Relaxed structures: R-3m TlErS2(0001) on P63mc CdS(10-10)

10 cells of TlErS2(0001) on 5 of CdS(10-10), with [5-1-40] along [2-423]; the film is strained by +5.0% and −0.9% in the plane and −1.4% along its normal. The learned potential PET-MAD placed the film on the substrate, for up to three pairs of terminations. DFT then relaxed up to 6 Å on each side of the interface, with the rest of the substrate held and the rest of the film rigid, and the same atoms of each slab alone.

The interface (60 Cd, 30 Er, 120 S and 30 Tl atoms), relaxed in r2SCAN+rVV10:
240
Lattice="-8.2985 6.7608 0 -4.1492 -13.5215 0 0 0 57.6" pbc="T T F"
S -6.224 -9.503 7.196
S -10.373 -2.742 7.196
S -6.224 -2.742 7.196
S -2.075 -2.742 7.196
S -6.224 4.019 7.196
Cd -10.37 -7.217 7.947
Cd -6.221 -7.217 7.947
Cd -10.37 -0.456 7.947
Cd -6.221 -0.456 7.947
Cd -2.071 -0.456 7.947
Cd -4.149 -10.157 8.436
Cd -8.298 -3.396 8.436
Cd -4.149 -3.396 8.436
Cd -8.298 3.364 8.436
Cd -4.149 3.365 8.436
S -4.147 -12.747 8.584
S -8.297 -5.986 8.584
S -4.147 -5.986 8.584
S -8.297 0.775 8.584
S -4.147 0.775 8.584
S -8.298 -9.345 10.901
S -4.149 -9.345 10.901
S -8.298 -2.584 10.901
S -4.149 -2.584 10.901
S -8.298 4.176 10.901
Cd -8.298 -6.808 11.004
Cd -4.149 -6.808 11.004
Cd -8.298 -0.048 11.004
Cd -4.149 -0.048 11.004
Cd -8.298 6.713 11.004
Cd -6.224 -10.138 12.128
S -10.373 -5.918 12.128
S -6.224 -5.918 12.128
S -2.075 -5.918 12.128
Cd -10.373 -3.378 12.128
Cd -6.224 -3.378 12.128
Cd -2.075 -3.378 12.128
S -6.224 0.842 12.128
S -2.075 0.842 12.128
Cd -6.224 3.383 12.128
S -6.224 -9.299 14.523
Cd -10.373 -6.758 14.523
Cd -6.224 -6.758 14.523
Cd -2.075 -6.758 14.523
S -10.373 -2.538 14.523
S -6.224 -2.538 14.523
S -2.075 -2.538 14.523
Cd -6.224 0.003 14.523
Cd -2.075 0.003 14.523
S -6.224 4.223 14.523
S -4.149 -12.679 15.721
Cd -8.299 -10.138 15.721
Cd -4.149 -10.138 15.721
S -8.299 -5.918 15.721
S -4.149 -5.918 15.721
Cd -8.299 -3.378 15.721
Cd -4.149 -3.378 15.721
S -8.299 0.842 15.721
S -4.149 0.842 15.721
Cd -8.299 3.383 15.721
Cd -4.149 -13.519 18.117
S -8.299 -9.299 18.117
S -4.149 -9.299 18.117
Cd -8.299 -6.758 18.117
Cd -4.149 -6.758 18.117
S -8.299 -2.538 18.117
S -4.149 -2.538 18.117
Cd -8.299 0.003 18.117
Cd -4.149 0.003 18.117
S -8.299 4.223 18.117
Cd -6.224 -10.138 19.314
S -10.373 -5.918 19.314
S -6.224 -5.918 19.314
S -2.075 -5.918 19.314
Cd -10.373 -3.378 19.314
Cd -6.224 -3.378 19.314
Cd -2.075 -3.378 19.314
S -6.224 0.842 19.314
S -2.075 0.842 19.314
Cd -6.224 3.383 19.314
S -6.224 -9.299 21.71
Cd -10.373 -6.758 21.71
Cd -6.224 -6.758 21.71
Cd -2.075 -6.758 21.71
S -10.373 -2.538 21.71
S -6.224 -2.538 21.71
S -2.075 -2.538 21.71
Cd -6.224 0.003 21.71
Cd -2.075 0.003 21.71
S -6.224 4.223 21.71
Cd -4.148 -3.42 22.849
Cd -4.15 3.337 22.842
S -4.15 -12.698 22.9
Cd -4.139 -10.156 22.889
S -4.142 -5.957 22.932
S -8.302 -5.917 22.865
Cd -8.302 -3.38 22.861
S -4.154 0.803 22.931
Cd -8.303 3.331 22.864
S -8.297 0.792 22.977
S -8.339 -9.344 25.266
S -4.095 -9.348 25.321
Cd -8.37 -6.756 25.251
S -8.237 -2.573 25.268
S -4.114 -2.6 25.274
S -8.289 4.157 25.306
Cd -8.292 6.749 25.317
Cd -4.07 -6.768 25.377
Cd -4.19 -0.013 25.37
Cd -8.279 0.011 25.46
Cd -6.221 -10.456 25.997
Cd -6.187 -3.785 26.023
Cd -6.23 2.937 26.011
Cd -2.058 -3.765 26.113
Cd -10.299 -3.652 26.242
S -6.255 -6.189 26.482
S -2.064 0.685 26.528
S -10.394 -6.072 26.566
S -2.065 -6.111 26.741
S -6.192 0.634 26.741
Tl -8.482 -7.013 28.894
Tl -2.529 -1.524 28.914
Tl -5.277 -4.217 29.029
Tl -9.51 -2.465 28.963
Tl -3.547 2.617 28.991
S -7.729 -4.602 30.724
S -3.161 -10.019 30.827
S -4.026 -5.916 30.845
S -1.124 -3.229 30.832
S -8.577 -0.644 30.778
S -1.978 0.77 30.765
S -5.617 2.16 30.847
S -6.904 -8.7 30.878
S -10.614 -7.334 30.875
S -4.795 -1.932 30.862
Er -7.918 1.704 32.147
Er -2.511 -7.786 32.25
Er -9.996 -5.093 32.239
Er -0.414 -1.038 32.245
Er -5.396 -10.487 32.255
Er -9.16 -9.128 32.301
Er -6.229 -6.431 32.283
Er -3.306 -3.717 32.318
Er -7.071 -2.357 32.276
Er -4.18 0.349 32.286
S -3.918 -12.285 33.689
S -4.748 -8.237 33.706
S -8.47 -6.853 33.731
S -1.804 -5.552 33.688
S -5.597 -4.181 33.724
S -9.306 -2.829 33.701
S -2.654 -1.447 33.742
S -6.449 -0.11 33.67
S -3.468 2.567 33.735
S -7.263 3.897 33.705
Tl -3.291 -10.05 35.927
Tl -7.025 -8.698 35.927
Tl -10.759 -7.346 35.927
Tl -4.121 -5.994 35.927
Tl -7.855 -4.642 35.927
Tl -1.216 -3.289 35.927
Tl -4.95 -1.937 35.927
Tl -8.685 -0.585 35.927
Tl -2.046 0.767 35.927
Tl -5.78 2.119 35.927
S -5.483 -10.493 38.166
S -9.217 -9.141 38.166
S -2.578 -7.789 38.166
S -6.312 -6.437 38.166
S -10.047 -5.085 38.166
S -3.408 -3.732 38.166
S -7.142 -2.38 38.166
S -0.504 -1.028 38.166
S -4.238 0.324 38.166
S -7.972 1.676 38.166
Er -3.982 -12.301 39.609
Er -4.811 -8.244 39.609
Er -8.546 -6.892 39.609
Er -1.907 -5.54 39.609
Er -5.641 -4.188 39.609
Er -9.376 -2.836 39.609
Er -2.737 -1.484 39.609
Er -6.471 -0.131 39.609
Er -3.567 2.573 39.609
Er -7.301 3.925 39.609
S -3.31 -10.05 41.053
S -7.045 -8.698 41.053
S -10.779 -7.346 41.053
S -4.14 -5.994 41.053
S -7.875 -4.641 41.053
S -1.236 -3.289 41.053
S -4.97 -1.937 41.053
S -8.704 -0.585 41.053
S -2.066 0.767 41.053
S -5.8 2.119 41.053
Tl -5.504 -10.501 43.289
Tl -9.238 -9.149 43.289
Tl -2.599 -7.797 43.289
Tl -6.333 -6.444 43.289
Tl -10.068 -5.092 43.289
Tl -3.429 -3.74 43.289
Tl -7.163 -2.388 43.289
Tl -0.524 -1.036 43.289
Tl -4.259 0.316 43.289
Tl -7.993 1.669 43.289
S -4.008 -12.311 45.522
S -4.838 -8.255 45.522
S -8.64 -6.916 45.499
S -2.001 -5.564 45.499
S -5.668 -4.198 45.522
S -9.47 -2.86 45.499
S -2.831 -1.507 45.499
S -6.497 -0.142 45.522
S -3.661 2.549 45.499
S -7.327 3.915 45.522
Er -3.391 -10.07 47.026
Er -7.093 -8.713 46.963
Er -10.859 -7.366 47.026
Er -4.22 -6.014 47.026
Er -7.923 -4.656 46.963
Er -1.284 -3.304 46.963
Er -5.05 -1.958 47.026
Er -8.753 -0.6 46.963
Er -2.114 0.752 46.963
Er -5.88 2.099 47.026
S -5.648 -10.532 48.44
S -6.478 -6.476 48.44
S -7.308 -2.419 48.44
S -0.669 -1.067 48.44
S -8.138 1.637 48.44
S -9.311 -9.164 48.508
S -2.672 -7.812 48.508
S -10.141 -5.108 48.508
S -3.502 -3.756 48.508
S -4.332 0.301 48.508
Tl -8.584 -6.906 50.37
Tl -1.945 -5.554 50.37
Tl -9.414 -2.85 50.37
Tl -2.775 -1.497 50.37
Tl -3.605 2.559 50.37

The strained slab of R-3m TlErS2(0001) alone (30 Er, 60 S and 30 Tl atoms), relaxed in r2SCAN+rVV10:
120
Lattice="-8.2985 6.7608 0 -4.1492 -13.5215 0 0 0 34.56" pbc="T T F"
Tl -8.469 -6.879 6.615
Tl -1.83 -5.527 6.615
Tl -9.299 -2.823 6.615
Tl -2.66 -1.47 6.615
Tl -3.49 2.586 6.615
S -6.909 -8.674 8.442
S -7.739 -4.618 8.442
S -1.1 -3.265 8.442
S -8.569 -0.561 8.442
S -1.93 0.791 8.442
S -3.113 -10.014 8.508
S -10.582 -7.31 8.508
S -3.943 -5.958 8.508
S -4.773 -1.901 8.508
S -5.603 2.155 8.508
Er -5.365 -10.472 9.9
Er -9.128 -9.126 9.936
Er -2.489 -7.774 9.936
Er -6.195 -6.416 9.9
Er -9.958 -5.07 9.936
Er -3.319 -3.718 9.936
Er -7.025 -2.359 9.9
Er -0.386 -1.007 9.9
Er -4.149 0.339 9.936
Er -7.854 1.697 9.9
S -3.915 -12.29 11.352
S -4.745 -8.233 11.352
S -8.42 -6.869 11.376
S -1.781 -5.517 11.376
S -5.575 -4.177 11.352
S -9.25 -2.813 11.376
S -2.611 -1.46 11.376
S -6.404 -0.12 11.352
S -3.441 2.596 11.376
S -7.234 3.936 11.352
Tl -3.263 -10.046 13.599
Tl -6.998 -8.693 13.599
Tl -10.732 -7.341 13.599
Tl -4.093 -5.989 13.599
Tl -7.827 -4.637 13.599
Tl -1.189 -3.285 13.599
Tl -4.923 -1.933 13.599
Tl -8.657 -0.58 13.599
Tl -2.018 0.772 13.599
Tl -5.753 2.124 13.599
S -5.455 -10.488 15.838
S -9.19 -9.136 15.838
S -2.551 -7.784 15.838
S -6.285 -6.432 15.838
S -10.02 -5.08 15.838
S -3.381 -3.728 15.838
S -7.115 -2.376 15.838
S -0.476 -1.023 15.838
S -4.21 0.329 15.838
S -7.945 1.681 15.838
Er -3.954 -12.296 17.28
Er -4.784 -8.24 17.28
Er -8.518 -6.888 17.28
Er -1.88 -5.535 17.28
Er -5.614 -4.183 17.28
Er -9.348 -2.831 17.28
Er -2.709 -1.479 17.28
Er -6.444 -0.127 17.28
Er -3.539 2.578 17.28
Er -7.274 3.93 17.28
S -3.283 -10.045 18.725
S -7.017 -8.693 18.725
S -10.752 -7.341 18.725
S -4.113 -5.989 18.725
S -7.847 -4.637 18.725
S -1.208 -3.285 18.725
S -4.943 -1.932 18.725
S -8.677 -0.58 18.725
S -2.038 0.772 18.725
S -5.773 2.124 18.725
Tl -5.476 -10.496 20.961
Tl -9.211 -9.144 20.961
Tl -2.572 -7.792 20.961
Tl -6.306 -6.44 20.961
Tl -10.04 -5.088 20.961
Tl -3.402 -3.735 20.961
Tl -7.136 -2.383 20.961
Tl -0.497 -1.031 20.961
Tl -4.231 0.321 20.961
Tl -7.966 1.673 20.961
S -3.981 -12.306 23.194
S -4.81 -8.25 23.194
S -8.612 -6.911 23.171
S -1.974 -5.559 23.171
S -5.64 -4.194 23.194
S -9.442 -2.855 23.171
S -2.804 -1.503 23.171
S -6.47 -0.137 23.194
S -3.633 2.554 23.171
S -7.3 3.919 23.194
Er -7.066 -8.708 24.635
Er -7.896 -4.652 24.635
Er -1.257 -3.3 24.635
Er -8.726 -0.595 24.635
Er -2.087 0.757 24.635
Er -3.363 -10.066 24.698
Er -10.832 -7.362 24.698
Er -4.193 -6.009 24.698
Er -5.023 -1.953 24.698
Er -5.853 2.104 24.698
S -5.621 -10.527 26.111
S -6.451 -6.471 26.111
S -7.281 -2.415 26.111
S -0.642 -1.062 26.111
S -8.111 1.642 26.111
S -9.284 -9.16 26.18
S -2.645 -7.808 26.18
S -10.114 -5.103 26.18
S -3.475 -3.751 26.18
S -4.305 0.305 26.18
Tl -8.556 -6.901 28.042
Tl -1.918 -5.549 28.042
Tl -9.386 -2.845 28.042
Tl -2.747 -1.493 28.042
Tl -3.577 2.564 28.042
